Relaxed structures: CuPd(110) on W-ended WC(0001) (tungsten carbide structure)

The metal film is strained to fit the substrate, and the learned potential PET-MAD placed it. DFT then relaxed the substrate's upper half and the film's two nearest planes, with the rest of the film rigid.

The strained film alone (24 Cu and 24 Pd atoms), relaxed in r2SCAN+rVV10:
48
Lattice="4.36 2.5173 0 -7.2667 12.5863 0 0 0 26.4827" pbc="T T F"
Pd 0.078 1.748 14.582
Cu 2.202 3.107 14.581
Cu -0.345 4.262 14.59
Cu -3.179 5.621 14.585
Pd 1.779 5.629 14.59
Pd -0.924 6.76 14.581
Pd -3.49 8.181 14.584
Cu -1.232 9.316 14.587
Cu -4.129 10.668 14.586
Cu -6.594 11.825 14.579
Pd -1.878 11.802 14.579
Pd -4.479 13.199 14.582
Cu 1.429 1.191 16.674
Cu -1.237 2.448 16.673
Pd 3.611 2.448 16.659
Pd 0.944 3.709 16.709
Pd -1.739 4.959 16.656
Cu 0.442 6.22 16.681
Cu -2.201 7.482 16.675
Cu -4.871 8.742 16.672
Pd -0.024 8.746 16.723
Pd -2.69 9.999 16.654
Pd -5.359 11.259 16.719
Cu -3.177 12.515 16.671
Pd 0.102 1.836 18.797
Cu 2.282 3.095 18.797
Cu -0.382 4.353 18.797
Cu -3.047 5.612 18.797
Pd 1.798 5.612 18.797
Pd -0.867 6.87 18.797
Pd -3.531 8.129 18.797
Cu -1.351 9.388 18.797
Cu -4.016 10.646 18.797
Cu -6.68 11.905 18.797
Pd -1.836 11.905 18.797
Pd -4.5 13.164 18.797
Cu 1.434 1.207 20.894
Cu -1.23 2.465 20.894
Pd 3.614 2.465 20.894
Pd 0.95 3.724 20.894
Pd -1.715 4.982 20.894
Cu 0.465 6.241 20.894
Cu -2.199 7.5 20.894
Cu -4.864 8.758 20.894
Pd -0.019 8.758 20.894
Pd -2.684 10.017 20.894
Pd -5.348 11.276 20.894
Cu -3.168 12.534 20.894

The substrate's slab alone (30 C and 30 W atoms), relaxed in r2SCAN+rVV10:
60
Lattice="4.36 2.5173 0 -7.2667 12.5863 0 0 0 26.4827" pbc="T T F"
C 1.447 0.84 5.5
C -0.007 3.357 5.5
C 2.9 3.357 5.5
C -1.46 5.874 5.5
C 1.447 5.874 5.5
C -2.913 8.392 5.5
C -0.007 8.392 5.5
C -4.367 10.909 5.5
C -1.46 10.909 5.5
C -2.913 13.426 5.5
W 1.45 2.518 6.59
W 4.357 2.518 6.59
W -0.003 5.036 6.59
W 2.904 5.036 6.59
W -1.456 7.553 6.59
W 1.45 7.553 6.59
W -2.91 10.07 6.59
W -0.003 10.07 6.59
W -4.363 12.587 6.59
W -1.457 12.587 6.59
C 1.453 0.839 8.089
C 0 3.356 8.089
C 2.907 3.356 8.089
C -1.453 5.874 8.089
C 1.453 5.874 8.089
C -2.907 8.391 8.089
C 0 8.391 8.089
C -4.36 10.908 8.089
C -1.453 10.908 8.089
C -2.907 13.425 8.089
W 1.452 2.517 9.46
W 4.359 2.517 9.46
W -0.001 5.034 9.46
W 2.906 5.034 9.46
W -1.454 7.551 9.46
W 1.452 7.551 9.46
W -2.908 10.069 9.46
W -0.001 10.069 9.46
W -4.361 12.586 9.46
W -1.454 12.586 9.46
C 1.451 0.838 10.905
C -0.002 3.356 10.905
C 2.905 3.356 10.905
C -1.455 5.873 10.905
C 1.451 5.873 10.905
C -2.909 8.39 10.905
C -0.002 8.39 10.905
C -4.362 10.907 10.905
C -1.455 10.907 10.905
C -2.909 13.425 10.905
W 1.452 2.517 12.259
W 4.359 2.517 12.259
W -0.001 5.034 12.259
W 2.906 5.034 12.259
W -1.454 7.552 12.259
W 1.453 7.552 12.259
W -2.908 10.069 12.259
W -0.001 10.069 12.259
W -4.361 12.586 12.259
W -1.454 12.586 12.259

The strained film alone (24 Cu and 24 Pd atoms), relaxed in r2SCAN+rVV10:
48
Lattice="4.36 2.5173 0 -7.2667 12.5863 0 0 0 26.4827" pbc="T T F"
Pd 0.024 1.46 14.535
Cu 2.204 2.719 14.539
Cu -0.46 3.978 14.539
Pd 1.72 5.236 14.535
Pd -0.945 6.495 14.535
Pd -3.609 7.754 14.535
Cu 1.235 7.754 14.539
Cu -1.429 9.012 14.539
Cu -4.094 10.271 14.539
Pd -1.914 11.529 14.535
Pd -4.578 12.788 14.535
Cu -2.398 14.047 14.539
Cu 1.356 0.83 16.642
Cu 3.052 4.606 16.642
Cu 0.388 5.864 16.642
Cu -2.277 7.123 16.642
Cu -0.581 10.899 16.642
Cu -3.246 12.158 16.642
Pd 3.537 2.088 16.654
Pd 0.872 3.347 16.654
Pd -1.792 4.606 16.654
Pd -0.097 8.381 16.654
Pd -2.761 9.64 16.654
Pd -5.426 10.899 16.654
Pd 0.025 1.459 18.777
Cu 2.205 2.717 18.777
Cu -0.459 3.976 18.777
Pd 1.721 5.235 18.777
Pd -0.944 6.493 18.777
Pd -3.608 7.752 18.777
Cu 1.236 7.752 18.777
Cu -1.428 9.011 18.777
Cu -4.093 10.269 18.777
Pd -1.913 11.528 18.777
Pd -4.577 12.787 18.777
Cu -2.397 14.045 18.777
Cu 1.357 0.83 20.874
Pd 3.537 2.088 20.874
Pd 0.873 3.347 20.874
Pd -1.792 4.605 20.874
Cu 3.053 4.605 20.874
Cu 0.388 5.864 20.874
Cu -2.276 7.123 20.874
Pd -0.096 8.381 20.874
Pd -2.761 9.64 20.874
Pd -5.425 10.899 20.874
Cu -0.58 10.899 20.874
Cu -3.245 12.157 20.874
